Relaxed structures from a DFT study of cyclo[CCH2CH2CHCHCHCH2CH] adsorbed on Al-terminated θ-CuAl2(001)

They can include metastable forms and reference structures, such as a clean host or a free molecule. Learned potentials proposed many of the starting structures, and made any amorphous part.

A slab (Al64C8Cu24H10), relaxed in rev-vdW-DF2 with the first 48 atoms held:
106
Lattice="12.0884 0 0 0 12.0884 0 0 0 25" pbc="T T F"
Al 3.979 0.957 6
Al 10.023 0.957 6
Al 0.957 2.065 6
Al 7.001 2.065 6
Al 5.088 3.979 6
Al 11.132 3.979 6
Al 2.065 5.088 6
Al 8.11 5.088 6
Al 3.979 7.001 6
Al 10.023 7.001 6
Al 0.957 8.11 6
Al 7.001 8.11 6
Al 5.088 10.023 6
Al 11.132 10.023 6
Al 2.065 11.132 6
Al 8.11 11.132 6
Cu 0 0 7.218
Cu 6.044 0 7.218
Cu 3.022 3.022 7.218
Cu 9.066 3.022 7.218
Cu 0 6.044 7.218
Cu 6.044 6.044 7.218
Cu 3.022 9.066 7.218
Cu 9.066 9.066 7.218
Al 2.065 0.957 8.435
Al 8.11 0.957 8.435
Al 5.088 2.065 8.435
Al 11.132 2.065 8.435
Al 0.957 3.979 8.435
Al 7.001 3.979 8.435
Al 3.979 5.088 8.435
Al 10.023 5.088 8.435
Al 2.065 7.001 8.435
Al 8.11 7.001 8.435
Al 5.088 8.11 8.435
Al 11.132 8.11 8.435
Al 0.957 10.023 8.435
Al 7.001 10.023 8.435
Al 3.979 11.132 8.435
Al 10.023 11.132 8.435
Cu 0 0 9.653
Cu 6.044 0 9.653
Cu 3.022 3.022 9.653
Cu 9.066 3.022 9.653
Cu 0 6.044 9.653
Cu 6.044 6.044 9.653
Cu 3.022 9.066 9.653
Cu 9.066 9.066 9.653
Al 3.985 0.956 10.798
Al 9.98 0.96 10.794
Al 0.931 2.087 10.796
Al 11.127 3.969 10.816
Al 2.093 5.079 10.794
Al 8.09 5.064 10.831
Al 3.987 6.976 10.792
Al 10.009 6.984 10.808
Al 6.993 8.137 10.796
Al 5.096 10.018 10.814
Al 11.133 10.016 10.85
Al 2.072 11.135 10.807
Al 8.096 11.152 10.806
Al 6.984 2.064 10.931
Al 5.1 3.966 10.871
Al 0.966 8.097 10.87
Cu 3.04 3.015 12.106
Cu 8.999 3.036 12.149
Cu 0.059 6.037 12.145
Cu 6.079 6.066 12.069
Cu 3.018 9.007 12.145
Cu 9.074 9.095 12.129
Cu 12.048 12.078 12.117
Cu 6.041 0.016 12.152
Al 9.799 11.357 13.036
Al 2.014 0.925 13.08
Al 11.121 2.086 13.095
Al 0.938 3.921 13.11
Al 10.023 5.138 13.092
Al 2.366 6.695 13.067
Al 8.149 7.002 13.09
Al 5.128 8.107 13.117
Al 11.159 8.123 13.118
Al 0.916 9.986 13.115
Al 6.982 10.003 13.128
Al 3.903 11.104 13.082
Al 4.708 1.695 13.391
Al 4.3 4.826 13.423
Al 7.92 1.142 13.502
Al 7.175 4.193 13.45
C 5.619 3.992 14.752
C 5.198 2.562 15.133
C 7.629 1.677 15.494
H 9.53 2.709 15.503
H 6.056 5.971 15.545
H 4.24 2.61 15.7
C 8.476 2.855 15.784
H 5.803 0.633 15.904
H 8.146 0.79 15.913
C 5.814 4.957 15.928
C 6.169 1.676 15.951
C 8.204 4.07 16.329
H 9.051 4.763 16.392
H 4.865 5.064 16.492
C 6.917 4.547 16.942
H 6.117 1.941 17.023
H 6.509 3.772 17.605
H 7.131 5.416 17.585

A slab (Al64C8Cu24H10), relaxed in rev-vdW-DF2 with the first 48 atoms held:
106
Lattice="12.0884 0 0 0 12.0884 0 0 0 25" pbc="T T F"
Al 3.979 0.957 6
Al 10.023 0.957 6
Al 0.957 2.065 6
Al 7.001 2.065 6
Al 5.088 3.979 6
Al 11.132 3.979 6
Al 2.065 5.088 6
Al 8.11 5.088 6
Al 3.979 7.001 6
Al 10.023 7.001 6
Al 0.957 8.11 6
Al 7.001 8.11 6
Al 5.088 10.023 6
Al 11.132 10.023 6
Al 2.065 11.132 6
Al 8.11 11.132 6
Cu 0 0 7.218
Cu 6.044 0 7.218
Cu 3.022 3.022 7.218
Cu 9.066 3.022 7.218
Cu 0 6.044 7.218
Cu 6.044 6.044 7.218
Cu 3.022 9.066 7.218
Cu 9.066 9.066 7.218
Al 2.065 0.957 8.435
Al 8.11 0.957 8.435
Al 5.088 2.065 8.435
Al 11.132 2.065 8.435
Al 0.957 3.979 8.435
Al 7.001 3.979 8.435
Al 3.979 5.088 8.435
Al 10.023 5.088 8.435
Al 2.065 7.001 8.435
Al 8.11 7.001 8.435
Al 5.088 8.11 8.435
Al 11.132 8.11 8.435
Al 0.957 10.023 8.435
Al 7.001 10.023 8.435
Al 3.979 11.132 8.435
Al 10.023 11.132 8.435
Cu 0 0 9.653
Cu 6.044 0 9.653
Cu 3.022 3.022 9.653
Cu 9.066 3.022 9.653
Cu 0 6.044 9.653
Cu 6.044 6.044 9.653
Cu 3.022 9.066 9.653
Cu 9.066 9.066 9.653
Al 3.952 0.944 10.757
Al 9.985 0.921 10.765
Al 6.991 2.053 10.844
Al 5.082 3.949 10.811
Al 11.15 3.961 10.815
Al 2.055 5.055 10.849
Al 8.14 5.117 10.812
Al 3.97 6.966 10.798
Al 0.948 8.148 10.844
Al 7.005 8.132 10.813
Al 5.099 10.029 10.844
Al 2.055 11.141 10.771
Al 8.11 11.12 10.811
Al 0.954 2.029 10.864
Al 10.054 7.025 10.859
Al 11.128 10.032 10.89
Cu 9.027 3.034 12.105
Cu 6.047 6.034 12.114
Cu 3.064 9.063 12.113
Cu 9.111 9.088 12.14
Cu 6.038 12.083 12.146
Cu 12.044 12.073 12.05
Cu 2.929 2.895 12.213
Cu 0.022 6.091 12.178
Al 3.791 11.398 12.986
Al 8.235 0.83 13.056
Al 11.021 2.019 13.091
Al 5.079 2.074 13.117
Al 0.816 3.888 13.103
Al 6.935 3.936 13.083
Al 3.997 4.992 13.136
Al 9.996 5.119 13.114
Al 2.218 6.91 13.066
Al 8.14 6.989 13.11
Al 5.173 8.153 13.085
Al 7.035 10.014 13.144
Al 11.256 8.257 13.151
Al 1.247 10.242 13.258
Al 10.115 11.086 13.408
Al 1.609 0.979 13.602
C 0.019 9.463 14.609
C 11.166 10.59 15.066
H 1.378 7.904 15.324
C 1.089 0.316 15.545
H 11.06 0.637 15.53
C 0.598 8.591 15.727
H 10.41 10.17 15.765
C 11.74 11.878 15.773
H 3.204 0.012 15.906
C 2.238 11.586 16.011
H 1.147 1.296 16.06
H 11.906 7.932 16.16
C 2.32 10.337 16.526
H 3.332 9.972 16.734
C 1.207 9.399 16.895
H 11.615 11.752 16.865
H 0.387 9.945 17.383
H 1.585 8.681 17.642
